Relaxed crystal structures

Hf2Ta2N5 (C2/m), relaxed in r2SCAN:
{"group": "I2/m", "cell": {"a": 6.935, "b": 4.334, "c": 7.039, "beta": 89.51}, "sites": [["Hf", "4i", 0.396, 0, 0.2066], ["Ta", "4i", 0.7839, 0, 0.3925], ["N", "4i", 0.0992, 0, 0.3189], ["N", "4i", 0.3037, 0, 0.9009], ["N", "2b", 0, 0.5, 0]]}

Hf5Ti2N8 (Immm), relaxed in r2SCAN:
{"group": "Immm", "cell": {"a": 6.298, "b": 6.241, "c": 8.836}, "sites": [["Ti", "2c", 0.5, 0.5, 0], ["Ti", "2b", 0, 0.5, 0.5], ["Hf", "2d", 0.5, 0, 0.5], ["Hf", "8k", 0.25, 0.25, 0.25], ["N", "4i", 0, 0, 0.263], ["N", "8n", 0.265, 0.2609, 0], ["N", "4j", 0.5, 0, 0.2482]]}

Hf4Zr2TiN8 (I4/mmm), relaxed in r2SCAN:
{"group": "I4/mmm", "cell": {"a": 6.337, "c": 8.964}, "sites": [["Ti", "2b", 0, 0, 0.5], ["Zr", "4c", 0, 0.5, 0], ["Hf", "8f", 0.25, 0.25, 0.25], ["N", "4e", 0, 0, 0.2633], ["N", "8h", 0.2645, 0.2645, 0], ["N", "4d", 0, 0.5, 0.25]]}

Sc2Hf4TaN8 (I4/mmm), relaxed in r2SCAN:
{"group": "I4/mmm", "cell": {"a": 6.352, "c": 8.901}, "sites": [["Ta", "2b", 0, 0, 0.5], ["Sc", "4c", 0, 0.5, 0], ["Hf", "8f", 0.25, 0.25, 0.25], ["N", "4e", 0, 0, 0.2605], ["N", "8h", 0.2656, 0.2656, 0], ["N", "4d", 0, 0.5, 0.25]]}

Hf6Ti2N9 (Immm), relaxed in r2SCAN:
{"group": "Immm", "cell": {"a": 13.324, "b": 9.534, "c": 3.131}, "sites": [["Ti", "4g", 0, 0.3449, 0], ["Hf", "4e", 0.3388, 0, 0], ["Hf", "8n", 0.3474, 0.336, 0], ["N", "4h", 0, 0.1971, 0.5], ["N", "2b", 0, 0.5, 0.5], ["N", "4e", 0.169, 0, 0], ["N", "8n", 0.1667, 0.3319, 0]]}

Hf8N9 (Immm), relaxed in r2SCAN:
{"group": "Immm", "cell": {"a": 13.457, "b": 9.626, "c": 3.192}, "sites": [["Hf", "4g", 0, 0.3342, 0], ["Hf", "4e", 0.3368, 0, 0], ["Hf", "8n", 0.3427, 0.3386, 0], ["N", "4h", 0, 0.1866, 0.5], ["N", "2b", 0, 0.5, 0.5], ["N", "4e", 0.1706, 0, 0], ["N", "8n", 0.1691, 0.331, 0]]}

Hf3Zr2Ti2N8 (C2/m), relaxed in r2SCAN:
{"group": "I2/m", "cell": {"a": 6.325, "b": 8.874, "c": 6.27, "beta": 89.98}, "sites": [["Ti", "2b", 0, 0.5, 0], ["Ti", "2d", 0.5, 0, 0], ["Hf", "2c", 0.5, 0.5, 0], ["Hf", "4e", 0.25, 0.25, 0.25], ["Zr", "4f", 0.25, 0.25, 0.75], ["N", "4g", 0, 0.2644, 0], ["N", "4i", 0.2652, 0, 0.2612], ["N", "4i", 0.2661, 0, 0.7369], ["N", "4h", 0.5, 0.2487, 0]]}

Hf4Zr2Ti2N9 (Immm), relaxed in r2SCAN:
{"group": "Immm", "cell": {"a": 13.361, "b": 9.582, "c": 3.139}, "sites": [["Ti", "4g", 0, 0.3443, 0], ["Zr", "4e", 0.3388, 0, 0], ["Hf", "8n", 0.3475, 0.3357, 0], ["N", "4h", 0, 0.1989, 0.5], ["N", "2b", 0, 0.5, 0.5], ["N", "4e", 0.1671, 0, 0], ["N", "8n", 0.1663, 0.3279, 0]]}

Hf5Ti4N10 (P2/m), relaxed in r2SCAN:
{"group": "P2/m", "cell": {"a": 7.664, "b": 3.11, "c": 9.25, "beta": 104.52}, "sites": [["Ti", "2m", 0.4113, 0, 0.2046], ["Ti", "2m", 0.8083, 0, 0.409], ["Hf", "2n", 0.1018, 0.5, 0.2883], ["Hf", "2n", 0.7125, 0.5, 0.0944], ["Hf", "1h", 0.5, 0.5, 0.5], ["N", "2n", 0.2487, 0.5, 0.1227], ["N", "2n", 0.6134, 0.5, 0.3025], ["N", "1f", 0, 0.5, 0.5], ["N", "2m", 0.9008, 0, 0.2028], ["N", "1d", 0.5, 0, 0], ["N", "2m", 0.302, 0, 0.3964]]}

Sc2Hf7N10 (C2/m), relaxed in r2SCAN:
{"group": "C2/m", "cell": {"a": 5.528, "b": 15.909, "c": 5.524, "beta": 109.63}, "sites": [["Hf", "4g", 0, 0.1952, 0], ["Sc", "4g", 0, 0.4036, 0], ["Hf", "4h", 0, 0.0959, 0.5], ["Hf", "4h", 0, 0.2984, 0.5], ["Hf", "2d", 0, 0.5, 0.5], ["N", "4i", 0.7435, 0, 0.2691], ["N", "8j", 0.2587, 0.1043, 0.2636], ["N", "8j", 0.749, 0.1992, 0.2473]]}

Hf5Ti2N8 (Cmcm), relaxed in r2SCAN:
{"group": "Cmcm", "cell": {"a": 3.079, "b": 10.32, "c": 21.206}, "sites": [["Ti", "8f", 0, 0.1425, 0.0293], ["Hf", "8f", 0, 0.4083, 0.0927], ["Hf", "8f", 0, 0.6708, 0.164], ["Hf", "4c", 0, 0.9194, 0.25], ["N", "4b", 0, 0.5, 0], ["N", "8f", 0, 0.7667, 0.0632], ["N", "8f", 0, 0.0447, 0.1244], ["N", "8f", 0, 0.3159, 0.1869], ["N", "4c", 0, 0.5693, 0.25]]}

Hf5Ti2N8 (Cmmm), relaxed in r2SCAN:
{"group": "Cmmm", "cell": {"a": 8.808, "b": 12.733, "c": 3.131}, "sites": [["Hf", "2b", 0.5, 0, 0], ["Ti", "4i", 0, 0.2555, 0], ["Hf", "8q", 0.2322, 0.1241, 0.5], ["N", "4j", 0, 0.1519, 0.5], ["N", "4j", 0, 0.3789, 0.5], ["N", "4g", 0.2485, 0, 0], ["N", "4e", 0.25, 0.25, 0]]}

Hf5Ti2N8 (C2/m), relaxed in r2SCAN:
{"group": "C2/m", "cell": {"a": 10.855, "b": 6.252, "c": 5.413, "beta": 109.28}, "sites": [["Ti", "4i", 0.2421, 0, 0.4729], ["Hf", "4h", 0, 0.2417, 0.5], ["Hf", "2b", 0, 0.5, 0], ["Hf", "4e", 0.25, 0.25, 0], ["N", "4i", 0.8685, 0, 0.2659], ["N", "4i", 0.3745, 0, 0.2519], ["N", "8j", 0.1328, 0.2611, 0.2668]]}
